Relaxed point defects in YGaO3 (Pnma)

Each is one defect in a periodic cell, named by the atoms that it adds and removes. Nearby atoms may have rearranged, and its site needn't be the most stable one. Unless it was free, the lattice is the bulk crystal's, which may come from another functional.

One interstitial Al atom (AlGa16O48Y16, charge +3), loosely relaxed in r2SCAN:
81
Lattice="0 0 10.5118 -5.5355 -7.5459 5.2559 5.5355 -7.5459 5.2559" pbc="T T T"
Y -0.369 -1.86 2.689
O 1.084 -3.346 3.675
O -1.731 -3.241 4.314
O -0.255 -5.835 4.485
Ga 0.444 -4.298 5.097
Ga -5.475 -7.513 5.325
Y -2.447 -5.751 5.34
Y 3.23 -5.752 5.31
Al -1.28 -2.731 5.891
O 0.204 -1.871 5.974
O 1.677 -7.156 6.236
O 1.796 -4.311 6.282
O -3.883 -7.142 6.363
O -0.944 -4.278 6.627
O -1.11 -7.147 6.828
O 4.461 -7.169 6.882
O -2.655 -9.45 7.362
O 2.919 -9.405 7.415
Ga 2.783 -7.51 7.845
Ga 2.737 -11.303 7.894
Y -0.479 -9.456 7.918
Ga -2.799 -7.549 7.91
Y 0.345 -5.731 7.886
Ga 2.782 -3.82 7.909
Y -0.262 -1.77 8.276
O -2.938 -5.646 8.442
O 2.556 -5.703 8.47
O 0.946 -7.883 8.841
O 1.027 -10.88 8.897
O 1.081 -3.431 8.913
O -4.477 -7.972 8.98
O -1.69 -3.32 9.397
O -1.713 -10.955 9.503
O -1.746 -7.959 9.481
O 3.844 -7.972 9.548
O -0.142 -13.216 9.978
O -0.267 -5.653 10.037
Y 2.058 -9.244 10.16
Ga -0.032 -11.337 10.536
Y -3.132 -9.44 10.455
Ga -0.169 -7.543 10.508
Ga -0.025 -3.784 10.524
Y 3.147 -5.671 10.625
Y -2.491 -5.645 10.628
O 0.167 -1.888 10.989
O 0.052 -9.428 11.057
O 1.696 -11.736 11.542
O 1.635 -7.2 11.486
O 1.653 -4.196 11.542
O -3.894 -7.117 11.599
O -1.077 -11.76 12.143
O -1.167 -7.153 12.111
O -1.119 -4.119 12.143
O 4.427 -7.105 12.165
O 3.16 -9.549 12.29
O -2.64 -9.471 12.618
Y 0.36 -5.716 12.857
Y 0.358 -13.212 13.096
Ga 2.765 -7.553 13.11
Ga 2.65 -11.327 13.193
Y -0.427 -9.473 13.245
Ga -2.77 -7.547 13.161
Ga 2.753 -3.815 13.156
O 2.498 -5.682 13.705
O -2.961 -5.611 13.702
O 1.162 -8.098 14.107
O 1.066 -10.918 14.164
O -4.36 -7.892 14.271
O -1.678 -8.02 14.735
O 3.856 -7.958 14.74
O -1.687 -10.962 14.758
O -0.179 -13.201 15.254
Y -3.103 -9.49 15.71
Y 2.386 -9.435 15.731
Ga 0.002 -7.609 15.737
Ga 0 -15.057 15.822
Ga -0.02 -11.323 15.78
O 0.168 -9.451 16.308
O 1.664 -11.68 16.796
O -1.116 -11.707 17.386
Y 0.364 -13.165 18.313

One interstitial Al atom (AlGa16O48Y16, charge +1), loosely relaxed in r2SCAN:
81
Lattice="0 0 10.5118 -5.5355 -7.5459 5.2559 5.5355 -7.5459 5.2559" pbc="T T T"
Y -0.395 -1.888 2.715
O 1.189 -3.381 3.454
O -0.184 -5.93 4.409
O -1.96 -3.171 4.354
Ga 0.503 -4.283 4.963
Ga -5.45 -7.51 5.327
Y 3.247 -5.766 5.276
Y -2.391 -5.692 5.374
Al -1.062 -2.967 5.879
O 0.171 -1.702 6.102
O 1.686 -7.153 6.231
O 1.921 -4.318 6.245
O -3.854 -7.122 6.351
O -1.096 -7.103 6.822
O 4.468 -7.16 6.867
O -1.275 -4.28 7.077
O -2.58 -9.416 7.3
O 2.922 -9.388 7.388
Y 0.362 -5.677 7.83
Ga 2.705 -11.273 7.94
Ga -2.805 -7.55 7.928
Ga 2.776 -7.502 7.854
Y -0.446 -9.425 7.95
Y -0.328 -1.785 8.289
O 2.564 -5.679 8.455
O -3.046 -5.705 8.551
O 0.966 -7.866 8.848
O 0.99 -10.872 8.899
O 1.071 -3.411 8.88
O -4.484 -8.044 9
O -1.696 -10.95 9.492
O -1.747 -8.001 9.487
O 3.839 -7.898 9.51
O -1.723 -3.303 9.549
O -0.141 -13.219 9.974
O -0.274 -5.641 10.003
Y 2.128 -9.213 10.271
Y -3.184 -9.488 10.45
Ga -0.014 -11.324 10.539
Ga -0.166 -7.535 10.484
Ga -0.023 -3.771 10.524
Y 3.168 -5.668 10.59
Y -2.473 -5.601 10.665
O 0.197 -1.879 11.029
O 0.074 -9.406 11.06
O 1.695 -4.193 11.447
O 1.641 -7.169 11.472
O 1.63 -11.776 11.576
O -3.881 -7.046 11.613
O -1.149 -7.127 12.105
O 4.4 -7.007 12.149
O -1.031 -11.712 12.166
O -1.099 -4.108 12.191
O 3.206 -9.527 12.275
O -2.617 -9.448 12.592
Y 0.408 -5.698 12.821
Y 0.356 -13.205 13.079
Ga -2.732 -11.356 13.136
Ga 2.783 -7.571 13.079
Ga 2.678 -11.348 13.223
Y -0.408 -9.478 13.228
Ga -2.764 -7.533 13.159
O 2.538 -5.69 13.671
O -2.958 -5.605 13.74
O 1.203 -8.138 14.082
O 1.088 -10.906 14.185
O -4.376 -7.904 14.251
O -1.673 -10.952 14.741
O -1.676 -8.046 14.72
O 3.864 -7.949 14.744
O -0.166 -13.186 15.243
Y -3.104 -9.488 15.68
Y 2.377 -9.408 15.734
Ga 0.004 -7.621 15.72
Ga -0.002 -15.039 15.845
Ga -0.002 -11.312 15.774
O 0.169 -9.438 16.318
O 1.659 -11.663 16.831
O -1.089 -11.693 17.364
Y 0.374 -13.15 18.323
Ga -2.722 -11.35 18.348

One interstitial Al atom (AlGa16O48Y16, charge +2, atomic moments summing to 0.8 μB), loosely relaxed in r2SCAN:
81
Lattice="0 0 10.5118 -5.5355 -7.5459 5.2559 5.5355 -7.5459 5.2559" pbc="T T T"
Y -0.392 -1.859 2.689
O 1.158 -3.329 3.534
O -1.871 -3.217 4.341
O -0.232 -5.856 4.473
Ga 0.526 -4.279 4.972
Ga -5.465 -7.51 5.322
Y 3.241 -5.765 5.308
Y -2.44 -5.727 5.359
Al -1.143 -2.905 5.898
O 0.19 -1.776 6.05
O 1.676 -7.163 6.232
O 1.809 -4.339 6.273
O -3.875 -7.141 6.356
O -1.106 -7.14 6.825
O 4.461 -7.171 6.872
O -1.216 -4.328 6.941
O -2.606 -9.432 7.319
O 2.915 -9.401 7.394
Ga 2.719 -11.289 7.919
Y -0.455 -9.442 7.928
Ga -2.805 -7.554 7.918
Ga 2.77 -7.511 7.854
Y 0.345 -5.718 7.857
Ga 2.778 -3.815 7.893
Y -0.308 -1.775 8.287
O -3.018 -5.696 8.516
O 2.555 -5.691 8.456
O 1.008 -10.875 8.9
O 0.963 -7.882 8.851
O 1.072 -3.417 8.895
O -4.484 -8.014 8.99
O -1.713 -10.951 9.502
O -1.739 -7.982 9.478
O 3.837 -7.928 9.517
O -1.711 -3.318 9.489
O -0.151 -13.222 9.965
O -0.268 -5.652 10.023
Y 2.111 -9.244 10.234
Y -3.15 -9.436 10.447
Ga -0.029 -11.332 10.533
Ga -0.161 -7.547 10.493
Ga -0.025 -3.78 10.524
Y 3.155 -5.671 10.599
Y -2.48 -5.622 10.65
O 0.183 -1.883 11.002
O 0.067 -9.421 11.063
O 1.642 -7.189 11.482
O 1.672 -4.203 11.494
O 1.629 -11.776 11.565
O -3.886 -7.086 11.599
O -1.084 -11.749 12.141
O -1.161 -7.148 12.104
O 4.405 -7.05 12.159
O -1.103 -4.114 12.175
O 3.208 -9.557 12.261
O -2.629 -9.465 12.601
Y 0.376 -5.721 12.831
Y 0.349 -13.206 13.087
Ga 2.772 -7.557 13.098
Ga 2.789 -3.807 13.114
Ga 2.698 -11.373 13.195
Y -0.415 -9.484 13.238
Ga -2.771 -7.542 13.158
O 2.499 -5.678 13.705
O -2.961 -5.611 13.715
O 1.169 -8.104 14.09
O 1.088 -10.918 14.165
O -4.373 -7.897 14.256
O -1.681 -10.959 14.743
O -1.677 -8.027 14.723
O 3.849 -7.955 14.741
O -0.177 -13.197 15.249
Y -3.1 -9.49 15.691
Y 2.371 -9.429 15.724
Ga -0.002 -7.613 15.728
Ga -0.01 -15.054 15.833
Ga -0.01 -11.323 15.769
O 0.163 -9.449 16.302
O 1.659 -11.674 16.815
O -1.103 -11.704 17.373
Y 0.369 -13.157 18.312

One interstitial Cl atom (ClGa16O48Y16, charge -1), loosely relaxed in r2SCAN:
81
Lattice="0 0 10.5118 -5.5355 -7.5459 5.2559 5.5355 -7.5459 5.2559" pbc="T T T"
Ga 2.762 -3.769 2.625
Y -0.331 -1.895 2.7
O 1.103 -3.357 3.658
O -1.625 -3.392 4.138
O -0.205 -5.581 4.779
Y 3.159 -5.645 5.274
Ga 0.01 -3.734 5.315
Ga 0.009 -0.051 5.314
Y -2.382 -5.655 5.396
O 0.421 -1.893 5.899
O 1.738 -7.157 6.217
O -3.856 -7.173 6.276
O 1.714 -4.211 6.295
O -1.059 -7.219 6.845
O 4.452 -7.188 6.793
O -1.088 -4.283 6.89
O -2.6 -9.44 7.301
O 2.916 -9.441 7.485
Y 0.398 -5.69 7.748
Y -0.429 -9.44 7.821
Ga 2.835 -7.448 7.818
Ga -2.774 -7.565 7.88
Y -0.195 -1.895 8.141
O -2.935 -5.703 8.389
O 2.605 -5.66 8.456
O 1.014 -10.991 8.77
O 1.015 -7.89 8.77
O -4.433 -7.975 8.913
O 1.173 -3.388 8.918
O 3.912 -7.945 9.391
O -1.655 -10.914 9.451
O -1.655 -7.966 9.451
O -1.626 -3.402 9.454
Y 2.213 -9.441 9.789
O -0.173 -13.21 9.9
O -0.172 -5.671 9.9
Y -3.032 -9.439 10.447
Ga 0.012 -11.34 10.521
Ga 0.011 -7.54 10.522
Y -2.377 -5.688 10.529
Ga 0.044 -3.829 10.484
Y 3.152 -5.678 10.651
O 0.233 -9.44 11.023
O 0.158 -1.894 10.987
O 1.65 -11.785 11.518
O -3.821 -7.121 11.55
O 1.648 -7.093 11.519
O 1.681 -4.161 11.533
Cl 3.477 -9.436 11.757
O -1.12 -11.835 12.037
O -1.12 -7.043 12.038
O 4.447 -7.045 12.143
O -1.082 -4.147 12.05
O -2.455 -9.439 12.59
Y 0.355 -13.285 13.093
Ga -2.68 -11.33 13.118
Ga -2.68 -7.549 13.118
Y 0.355 -5.594 13.095
Ga -2.7 -3.889 13.075
Ga 2.65 -11.289 13.175
Ga 2.648 -7.591 13.174
Y -0.169 -9.44 13.318
O 2.599 -5.63 13.647
O 2.038 -9.441 13.664
O -2.931 -5.674 13.714
O 0.823 -11.353 14.044
O 0.823 -7.527 14.045
O -4.364 -7.947 14.172
O 3.909 -7.933 14.707
O -1.694 -10.936 14.766
O -1.694 -7.942 14.768
O -0.207 -13.297 15.287
Y -3.116 -9.44 15.646
Ga 0.004 -11.376 15.731
Ga -5.493 -7.507 15.739
Ga 0.005 -7.502 15.733
Y 2.567 -9.44 15.775
O 0.289 -9.44 16.161
O 1.738 -11.723 16.729
O -1.059 -11.66 17.356
Y 0.398 -13.189 18.259

One interstitial Cl atom (ClGa16O48Y16, charge +1), loosely relaxed in r2SCAN:
81
Lattice="0 0 10.5118 -5.5355 -7.5459 5.2559 5.5355 -7.5459 5.2559" pbc="T T T"
Y -0.305 -1.816 2.638
Ga 2.751 -3.773 2.653
O 1.067 -3.362 3.668
O -1.541 -3.161 4.074
O -0.326 -5.635 4.75
Y -2.54 -6.231 5.192
Ga 0.047 -7.54 5.274
Cl -2.76 -3.77 5.265
Ga 0.03 -3.789 5.326
Y 3.195 -5.614 5.368
O 0.148 -1.869 5.848
O 1.676 -7.083 6.255
O 1.711 -4.16 6.262
O -3.948 -7.294 6.403
O 4.44 -7.116 6.816
O -1.116 -7.163 6.868
O -0.92 -4.049 7.087
O 2.98 -9.382 7.279
O -2.598 -9.442 7.375
Ga 2.772 -7.512 7.819
Y 0.39 -5.657 7.798
Y -0.389 -9.419 7.975
Ga -2.763 -7.553 7.962
Ga -2.712 -3.818 7.994
Y -0.365 -1.914 8.029
O 2.597 -5.631 8.406
O -2.97 -5.687 8.507
O 0.941 -11.008 8.704
O 1.113 -7.908 8.901
O 1.145 -3.362 8.941
O -4.436 -7.956 8.964
O 3.948 -7.775 9.389
O -1.703 -10.923 9.511
O -1.668 -7.994 9.519
O -1.684 -3.368 9.562
O -0.129 -13.207 9.93
O -0.207 -5.664 9.947
Y -3.186 -9.462 10.398
Ga -0.021 -11.287 10.452
Ga -5.507 -7.529 10.544
Ga -0.044 -7.531 10.498
Ga -0.009 -3.796 10.512
Y 2.522 -8.869 10.555
Y 3.168 -5.544 10.579
Y -2.394 -5.647 10.662
O 0.322 -9.441 11.027
O 0.162 -1.902 10.999
O -3.866 -7.146 11.542
O 1.675 -7.052 11.551
O 1.664 -4.154 11.552
O 1.552 -11.913 11.708
O -1.059 -11.717 12.106
O -1.058 -7.162 12.121
O 4.38 -7.14 12.085
O -1.091 -4.179 12.113
O -2.533 -9.443 12.537
O 2.925 -9.417 12.688
Y 0.317 -13.258 13.139
Ga -2.746 -11.304 13.121
Ga -2.761 -7.597 13.061
Y 0.329 -5.622 13.101
Y -0.323 -9.451 13.193
Ga 2.77 -7.485 13.215
O -2.916 -5.652 13.583
O 2.541 -5.635 13.741
O 1.103 -10.891 14.176
O -4.353 -7.928 14.219
O 1.068 -7.908 14.164
O -1.656 -10.924 14.732
O -1.663 -8.032 14.728
O 3.874 -7.924 14.749
O -0.152 -13.172 15.295
Y 2.398 -9.417 15.634
Y -3.16 -9.541 15.708
Ga 0.014 -11.276 15.771
Ga 5.514 -7.55 15.751
O 0.209 -9.408 16.34
O 1.688 -11.693 16.73
O -1.136 -11.706 17.347
Y 0.376 -13.151 18.259
Ga 2.725 -11.249 18.297

One interstitial Cl atom (ClGa16O48Y16, charge +3), loosely relaxed in r2SCAN:
81
Lattice="0 0 10.5118 -5.5355 -7.5459 5.2559 5.5355 -7.5459 5.2559" pbc="T T T"
Y -0.275 -1.803 2.598
O 1.129 -3.331 3.615
O -1.502 -3.218 4.124
O -0.247 -5.665 4.684
Y -2.461 -6.245 5.217
Ga 0.148 -3.816 5.175
Ga 0.092 -7.548 5.262
Y 3.181 -5.646 5.329
Cl -2.708 -3.777 5.317
Ga 0.012 -0.029 5.29
O 0.175 -1.948 5.858
O 1.71 -7.115 6.26
O 1.637 -4.24 6.279
O -3.935 -7.29 6.39
O -1.472 -4.193 6.553
O 4.46 -7.129 6.819
O -1.075 -7.169 6.875
O 3.013 -9.397 7.322
O -2.557 -9.427 7.356
Ga 2.803 -7.515 7.82
Y 0.411 -5.707 7.82
Ga -2.736 -11.309 7.894
Ga 2.753 -3.771 7.872
Y -0.366 -9.406 7.992
Ga -2.767 -7.545 7.954
Y -0.384 -1.804 8.021
O 2.591 -5.647 8.424
O -2.995 -5.658 8.488
O 1.029 -3.412 8.825
O 1.071 -7.853 8.88
O -4.443 -7.95 8.965
O 1.345 -10.837 9.113
O 3.937 -7.789 9.41
O -1.667 -3.351 9.447
O -1.645 -10.875 9.507
O -1.685 -7.96 9.506
O -0.136 -13.156 9.93
O -0.242 -5.657 9.943
Y -3.148 -9.421 10.426
Ga -0.005 -15.059 10.494
Y 2.408 -8.883 10.488
Ga -0.09 -7.512 10.518
Ga -0.012 -3.798 10.472
Ga -0.075 -11.267 10.554
Y -2.43 -5.662 10.64
Y 3.182 -5.555 10.595
O 0.15 -1.899 10.946
O 0.228 -9.396 11.078
O -3.863 -7.18 11.543
O 1.668 -7.048 11.532
O 1.694 -4.122 11.507
O 1.538 -11.853 11.704
O -1.098 -11.74 12.136
O 4.416 -7.177 12.111
O -1.095 -7.139 12.128
O -1.07 -4.163 12.084
O -2.565 -9.461 12.573
O 2.913 -9.427 12.636
Y 0.367 -5.64 13.033
Ga -2.708 -3.744 13.038
Ga -2.758 -7.595 13.078
Y 0.289 -13.274 13.182
Y -0.366 -9.431 13.239
Ga 2.757 -7.497 13.193
Ga 2.653 -11.299 13.317
O -2.911 -5.648 13.623
O 2.568 -5.624 13.698
O 1.052 -10.878 14.232
O -4.381 -7.901 14.201
O 1.096 -7.934 14.161
O -1.658 -8.046 14.739
O 3.867 -7.896 14.747
O -1.689 -10.958 14.773
O -0.136 -13.176 15.345
Y -3.161 -9.542 15.705
Y 2.427 -9.392 15.689
Ga 0.008 -11.267 15.826
O 0.238 -9.402 16.368
O 1.68 -11.691 16.826
O -1.038 -11.678 17.445
Y 0.397 -13.24 18.273

One interstitial Cl atom (ClGa16O48Y16, atomic moments summing to 0.9 μB), loosely relaxed in r2SCAN:
81
Lattice="0 0 10.5118 -5.5355 -7.5459 5.2559 5.5355 -7.5459 5.2559" pbc="T T T"
Ga 2.742 -3.779 2.642
Y -0.325 -1.893 2.68
O 1.088 -3.357 3.672
O -1.634 -3.381 4.131
O -0.208 -5.619 4.758
Ga -5.497 -7.504 5.248
Ga -0.019 -7.529 5.256
Y 3.157 -5.63 5.32
Ga 0.008 -3.759 5.293
Ga 0.007 -0.028 5.295
Y -2.401 -5.676 5.353
O 0.38 -1.893 5.902
O 1.727 -7.144 6.229
O -3.86 -7.155 6.295
O 1.697 -4.204 6.301
O 4.475 -7.132 6.803
O -1.091 -7.21 6.86
O -1.107 -4.32 6.876
O -2.632 -9.44 7.337
O 2.944 -9.44 7.375
Ga 2.846 -7.47 7.789
Y 0.404 -5.713 7.752
Y -0.458 -9.439 7.883
Ga -2.795 -7.554 7.895
Ga -2.794 -3.847 7.907
Y -0.178 -1.899 8.183
O -2.97 -5.704 8.445
O 2.62 -5.664 8.425
O 1.023 -10.996 8.767
O 1.024 -7.884 8.768
O -4.447 -7.975 8.926
O 1.175 -3.404 8.939
O 3.902 -7.953 9.385
O -1.669 -10.925 9.472
O -1.67 -7.953 9.471
O -1.645 -3.375 9.456
Y 2.212 -9.442 9.776
O -0.182 -13.208 9.905
O -0.179 -5.673 9.906
Y -3.065 -9.438 10.433
Ga 0.019 -11.346 10.501
Ga 0.02 -7.534 10.502
Ga 0.04 -3.833 10.508
Y -2.377 -5.703 10.573
Y 3.135 -5.655 10.609
O 0.23 -9.44 10.966
O 0.183 -1.894 10.978
O 1.655 -11.79 11.544
O 1.654 -7.088 11.546
O -3.837 -7.129 11.555
O 1.676 -4.179 11.554
Cl 3.563 -9.432 11.727
O -1.083 -11.76 12.074
O -1.083 -7.12 12.075
O 4.429 -7.004 12.13
O -1.059 -4.203 12.061
O -2.488 -9.44 12.59
Ga -2.687 -3.864 13.043
Y 0.352 -13.213 13.106
Ga -2.704 -11.325 13.126
Ga -2.705 -7.555 13.125
Y 0.353 -5.668 13.108
Y -0.226 -9.44 13.204
Ga 2.743 -7.486 13.162
O 2.163 -9.447 13.282
O -2.916 -5.67 13.681
O 2.566 -5.629 13.704
O 0.944 -11.162 14.161
O -4.362 -7.934 14.193
O 0.949 -7.719 14.161
O 3.891 -7.964 14.706
O -1.685 -10.932 14.755
O -1.683 -7.947 14.754
O -0.208 -13.26 15.268
Y -3.095 -9.439 15.678
Y 2.427 -9.44 15.669
Ga -0.02 -11.351 15.769
O 0.228 -9.439 16.258
O 1.728 -11.735 16.74
O -1.09 -11.667 17.373
Y 0.405 -13.165 18.264

One interstitial Cl atom (ClGa16O48Y16, charge +2, atomic moments summing to 0.9 μB), loosely relaxed in r2SCAN:
81
Lattice="0 0 10.5118 -5.5355 -7.5459 5.2559 5.5355 -7.5459 5.2559" pbc="T T T"
Y -0.292 -1.805 2.631
O 1.08 -3.355 3.653
O -1.546 -3.167 4.097
O -0.299 -5.638 4.743
Y -2.501 -6.238 5.231
Ga 0.062 -7.548 5.27
Cl -2.751 -3.771 5.27
Ga 0.079 -3.794 5.285
Y 3.184 -5.63 5.355
O 0.159 -1.887 5.843
O 1.685 -7.098 6.259
O 1.701 -4.178 6.267
O -3.948 -7.301 6.392
O 4.442 -7.128 6.813
O -1.096 -7.178 6.876
O -1.036 -4.085 6.974
O 2.988 -9.394 7.304
O -2.588 -9.438 7.363
Ga 2.781 -7.508 7.821
Y 0.393 -5.671 7.803
Ga -2.77 -11.311 7.9
Y -0.388 -9.407 7.972
Ga -2.771 -7.56 7.955
Ga -2.772 -3.791 8.019
Y -0.379 -1.875 8.016
O 2.592 -5.635 8.414
O -2.978 -5.676 8.481
O 1.058 -10.969 8.823
O 1.095 -7.89 8.893
O 1.094 -3.38 8.891
O -4.435 -7.945 8.965
O 3.947 -7.772 9.395
O -1.688 -10.903 9.506
O -1.678 -7.978 9.514
O -1.683 -3.363 9.53
O -0.141 -13.188 9.933
O -0.223 -5.66 9.942
Y -3.172 -9.447 10.413
Ga -0.066 -11.281 10.497
Y 2.484 -8.857 10.523
Ga -5.509 -7.534 10.547
Ga -0.062 -7.521 10.504
Ga -0.01 -3.796 10.497
Y -2.41 -5.659 10.64
Y 3.181 -5.544 10.584
O 0.294 -9.433 11.036
O 0.151 -1.905 10.986
O -3.86 -7.154 11.545
O 1.673 -7.05 11.543
O 1.678 -4.142 11.533
O 1.56 -11.91 11.685
O -1.069 -11.724 12.123
O -1.069 -7.158 12.125
O 4.394 -7.15 12.095
O -1.081 -4.184 12.101
O -2.541 -9.45 12.555
O 2.919 -9.423 12.658
Y 0.304 -13.27 13.147
Ga -2.757 -11.31 13.127
Ga -2.759 -7.594 13.072
Y 0.342 -5.629 13.083
Y -0.334 -9.443 13.208
Ga 2.766 -7.488 13.205
O -2.912 -5.649 13.619
O 2.551 -5.627 13.724
O 1.09 -10.885 14.19
O -4.374 -7.921 14.204
O 1.075 -7.91 14.161
O -1.664 -8.031 14.735
O 3.866 -7.918 14.743
O -1.67 -10.933 14.751
O -0.143 -13.17 15.303
Y -3.173 -9.538 15.703
Y 2.412 -9.407 15.656
Ga 5.515 -7.543 15.745
Ga 0.014 -11.277 15.787
O 0.224 -9.411 16.344
O 1.686 -11.701 16.764
O -1.085 -11.69 17.395
Y 0.387 -13.194 18.268
Ga 2.78 -11.279 18.276

One interstitial Fe atom (FeGa16O48Y16, charge +2, atomic moments summing to 3.9 μB), loosely relaxed in r2SCAN:
81
Lattice="0 0 10.5118 -5.5355 -7.5459 5.2559 5.5355 -7.5459 5.2559" pbc="T T T"
Y -0.335 -1.857 2.636
Ga 2.743 -3.791 2.65
O 1.081 -3.312 3.717
O -1.853 -3.405 4.233
O -0.224 -5.772 4.576
Ga 0.359 -4.173 5.201
Ga -5.484 -7.501 5.289
Y 3.179 -5.768 5.327
Y -2.43 -5.646 5.336
Fe -1.12 -2.479 5.619
O 0.427 -1.66 6.128
O 1.674 -7.177 6.267
O -3.872 -7.112 6.31
O 1.753 -4.334 6.34
O -1.102 -7.144 6.833
O -1.056 -4.228 6.793
O 4.469 -7.172 6.888
O -2.658 -9.428 7.345
O 2.957 -9.417 7.35
Y -0.463 -9.435 7.903
Ga 2.789 -7.559 7.892
Ga -2.798 -7.521 7.885
Y 0.366 -5.73 7.86
Ga 2.789 -3.811 7.913
Y -0.304 -1.85 8.263
O -2.955 -5.629 8.413
O 2.584 -5.732 8.494
O 0.986 -10.877 8.881
O 1 -7.928 8.871
O 1.12 -3.425 8.938
O -4.454 -7.949 8.956
O -1.729 -10.93 9.49
O -1.709 -7.92 9.45
O -1.686 -3.35 9.477
O 3.914 -8.123 9.566
O -0.191 -13.21 9.965
O -0.221 -5.645 10
Y 2.039 -9.34 10.288
Ga -0.083 -11.339 10.513
Y -3.07 -9.38 10.454
Ga -0.129 -7.515 10.502
Ga 0.009 -3.79 10.538
Y -2.441 -5.575 10.582
Y 3.134 -5.642 10.65
O 0.194 -1.875 10.969
O -0.007 -9.418 11.057
O 1.635 -11.682 11.516
O 1.634 -7.193 11.49
O -3.845 -6.986 11.566
O 1.647 -4.19 11.576
O -1.115 -11.763 12.124
O -1.15 -7.123 12.098
O 4.41 -7.022 12.115
O -1.09 -4.132 12.137
O 3.124 -9.472 12.402
O -2.596 -9.444 12.623
Y 0.358 -5.718 12.933
Y 0.374 -13.175 13.053
Ga 2.751 -11.302 13.121
Ga 2.785 -7.558 13.098
Ga -2.784 -7.51 13.141
Y -0.412 -9.439 13.259
O 2.518 -5.669 13.699
O -2.984 -5.612 13.702
O 1.098 -10.894 14.14
O 1.129 -8.016 14.116
O -4.397 -7.9 14.215
O -1.68 -10.927 14.748
O -1.676 -7.966 14.722
O 3.854 -7.948 14.742
O -0.212 -13.177 15.197
Ga -0.013 -11.312 15.75
Y -3.094 -9.434 15.678
Y 2.367 -9.425 15.691
Ga -0.009 -7.584 15.747
Ga 0.065 -14.981 15.816
O 0.154 -9.436 16.285
O 1.66 -11.656 16.774
O -1.117 -11.68 17.369
Y 0.358 -13.142 18.311
Ga 2.722 -11.296 18.368

One interstitial Fe atom (FeGa16O48Y16, charge +4, atomic moments summing to 3.8 μB), loosely relaxed in r2SCAN:
81
Lattice="0 0 10.5118 -5.5355 -7.5459 5.2559 5.5355 -7.5459 5.2559" pbc="T T T"
Y -0.266 -1.836 2.584
Ga 2.744 -3.773 2.662
O 1.086 -3.249 3.764
O -1.851 -3.413 4.322
O -0.25 -5.784 4.514
Ga 0.481 -4.271 5.151
Ga -5.465 -7.493 5.284
Y 3.226 -5.774 5.288
Y -2.442 -5.643 5.324
Fe -1.097 -2.429 5.619
O 1.669 -7.173 6.189
O 0.435 -1.758 6.163
O -3.879 -7.103 6.324
O 1.806 -4.402 6.365
O -0.889 -4.02 6.592
O -1.094 -7.056 6.808
O 4.467 -7.207 6.926
O -2.671 -9.408 7.355
O 2.986 -9.393 7.428
Ga 2.686 -7.539 7.751
Y -0.468 -9.442 7.902
Ga -2.771 -7.493 7.869
Y 0.371 -5.684 7.898
Y -0.283 -1.842 8.308
O -2.895 -5.58 8.36
O 2.603 -5.8 8.527
O 1.011 -7.923 8.833
O 0.994 -10.893 8.872
O 1.121 -3.477 8.923
O -4.438 -7.907 8.969
O -1.69 -7.891 9.427
O -1.691 -3.342 9.417
O -1.728 -10.945 9.501
O 4.133 -8.477 9.837
O -0.154 -13.204 9.986
O -0.216 -5.637 10.03
Y 1.984 -9.369 10.252
Ga -0.086 -11.337 10.528
Y -3.012 -9.358 10.454
Ga -0.119 -7.514 10.492
Ga 0.016 -3.785 10.538
Ga -5.409 -7.406 10.599
Y -2.44 -5.577 10.564
Y 3.131 -5.579 10.681
O 0.186 -1.871 10.908
O -0.032 -9.416 11.039
O 1.667 -7.2 11.45
O 1.66 -11.644 11.515
O -3.825 -7.017 11.579
O 1.635 -4.152 11.6
O -1.092 -11.77 12.14
O -1.157 -7.14 12.082
O 4.429 -7.015 12.124
O -1.092 -4.096 12.142
O 3.164 -9.474 12.336
O -2.611 -9.461 12.63
Y 0.345 -5.739 12.886
Y 0.373 -13.187 13.065
Ga 2.667 -11.247 13.138
Ga 2.79 -7.537 13.088
Ga -2.717 -11.372 13.177
Y -0.423 -9.437 13.248
Ga -2.768 -7.514 13.152
O -2.957 -5.59 13.694
O 2.497 -5.65 13.687
O 1.152 -8.038 14.087
O 1.08 -10.886 14.156
O -4.377 -7.878 14.214
O -1.669 -7.974 14.719
O 3.851 -7.935 14.739
O -1.684 -10.947 14.766
O -0.221 -13.188 15.206
Y -3.084 -9.434 15.677
Y 2.365 -9.42 15.698
Ga -0.02 -7.577 15.723
Ga -0.015 -11.303 15.765
O 0.154 -9.421 16.289
O 1.674 -11.643 16.763
O -1.111 -11.66 17.383
Y 0.372 -13.126 18.332
Ga 2.733 -11.293 18.356
